Relaxed surfaces of InGaSe2 (P3m1)

Miller indices refer to the conventional cell with roughly a = 3.9 Å, c = 9.1 Å. A slab's termination, or an adsorbate's site, needn't be the most stable one. Unless it was free, the lattice is the bulk crystal's, which may come from another functional.

A (0001) slab (2 Ga, 2 In and 4 Se atoms), relaxed in r2SCAN+rVV10 with the first 4 atoms held:
8
Lattice="3.9216 0 0 -1.9608 3.3962 0 0 0 28.7046" pbc="T T F"
Ga 0 2.264 11.247
Se 0 0 12.359
In 0 0 16.346
Se 0 2.264 18.058
In 0 0 7.223
Se 0 2.264 8.917
Ga 0 2.264 20.389
Se 0 0 21.453

A (10-10) slab (10 Ga, 10 In and 20 Se atoms), relaxed in r2SCAN+rVV10 with the first 20 atoms held:
40
Lattice="7.8433 0 0 0 9.1755 0 0 0 31.3211" pbc="T T F"
In 0 0.068 12.83
In 3.922 0.068 12.83
Se 0 5.257 12.83
Se 3.922 5.257 12.83
Se 1.961 1.78 13.962
Se 5.882 1.78 13.962
Ga 1.961 4.145 13.962
Ga 5.882 4.145 13.962
In 1.961 0.068 16.227
In 5.882 0.068 16.227
Se 1.961 5.257 16.227
Se 5.882 5.257 16.227
Se 0 1.78 17.359
Se 3.922 1.78 17.359
Ga 0 4.145 17.359
Ga 3.922 4.145 17.359
In 0 0.068 19.623
In 3.922 0.068 19.623
Se 0 5.257 19.623
Se 3.922 5.257 19.623
Se 1.804 1.319 7.008
In 3.994 9.077 7.729
In 6.058 2.356 8.071
Ga 1.912 2.253 9.103
Se 1.95 4.77 9.356
Se 5.88 5.126 9.431
Se 3.962 1.805 10.381
Se 7.742 1.843 10.419
Ga 3.998 4.221 10.637
Ga 7.758 4.24 10.658
Ga 1.955 4.122 20.677
Ga 5.867 4.154 20.743
Se 5.894 1.783 20.833
Se 1.981 1.758 20.864
Se 2.003 4.979 22.923
Se 5.792 5.13 22.907
In 5.795 0.523 23.464
Ga 7.742 3.998 23.48
In 2.909 2.215 23.63
Se 0.132 2.045 24.631

A (11-22) slab (7 Ga, 7 In and 14 Se atoms), relaxed in r2SCAN+rVV10 with the first 10 atoms held:
28
Lattice="6.7925 0 0 0 9.9784 0 0 0 27.1976" pbc="T T F"
Se 2.264 0.096 11.449
Ga 2.264 2.27 12.378
In 3.396 7.729 12.579
Se 0 3.292 12.815
Se 5.66 9.304 13.252
Ga 5.66 1.499 14.181
In 0 6.958 14.382
Se 3.396 2.522 14.618
Se 2.264 8.533 15.055
Ga 2.264 0.729 15.984
In 6.297 2.513 6.95
Se 2.563 2.206 7.405
In 3.223 9.674 8.735
Ga 2.04 3.492 9.17
Se 6.781 4.644 9.24
Se 5.74 0.946 9.445
Ga 5.7 2.973 10.62
In 6.737 8.561 10.715
Se 3.445 3.984 11.073
Se 6.781 1.673 16.368
In 3.179 6.245 16.597
Se 5.729 7.593 16.977
Ga 5.693 9.834 17.656
Se 3.457 0.914 18.122
Ga 2.046 9.157 19.038
Se 2.58 6.999 19.348
Se 6.776 0.003 19.813
In 6.299 6.834 19.818

A (11-21) slab (7 Ga, 7 In and 14 Se atoms), relaxed in r2SCAN+rVV10 with the first 10 atoms held:
28
Lattice="6.7925 0 0 3.3962 9.3827 0 0 0 26.9295" pbc="T T F"
Se 2.264 0.921 11.363
Ga 2.264 3.234 11.857
Se 6.792 4.321 12.089
In 6.792 8.22 12.923
Se 5.66 0.512 13.28
Ga 5.66 2.824 13.775
Se 3.396 3.911 14.007
In 3.396 7.81 14.84
Se 2.264 0.102 15.198
Ga 2.264 2.414 15.692
In 6.286 2.582 6.474
Se 2.539 2.366 6.978
Se 6.764 5.086 8.367
Ga 2.022 3.939 8.493
In 3.187 0.093 8.717
Se 5.728 1.445 9.192
Ga 5.686 3.646 9.992
Se 3.436 4.718 10.286
In 3.312 8.748 10.889
Se 6.785 3.42 15.88
In 6.585 7.538 17.15
Se 9.126 8.946 17.266
Ga 5.692 1.895 17.496
Se 3.457 3.029 17.748
Ga 2.043 1.51 18.986
Se 6.773 2.47 19.582
Se 5.967 8.828 19.692
In 9.693 8.766 20.198

A (0001) slab (3 Ga, 3 In and 6 Se atoms), relaxed in r2SCAN+rVV10 with the first 4 atoms held:
12
Lattice="3.9216 0 0 -1.9608 3.3962 0 0 0 37.8801" pbc="T T F"
In 0 0 16.346
Se 0 2.264 18.058
Ga 0 2.264 20.423
Se 0 0 21.535
In 0 0 7.18
Se 0 2.264 8.872
Ga 0 2.264 11.203
Se 0 0 12.268
In 0 0 25.603
Se 0 2.264 27.295
Ga 0 2.264 29.629
Se 0 0 30.693
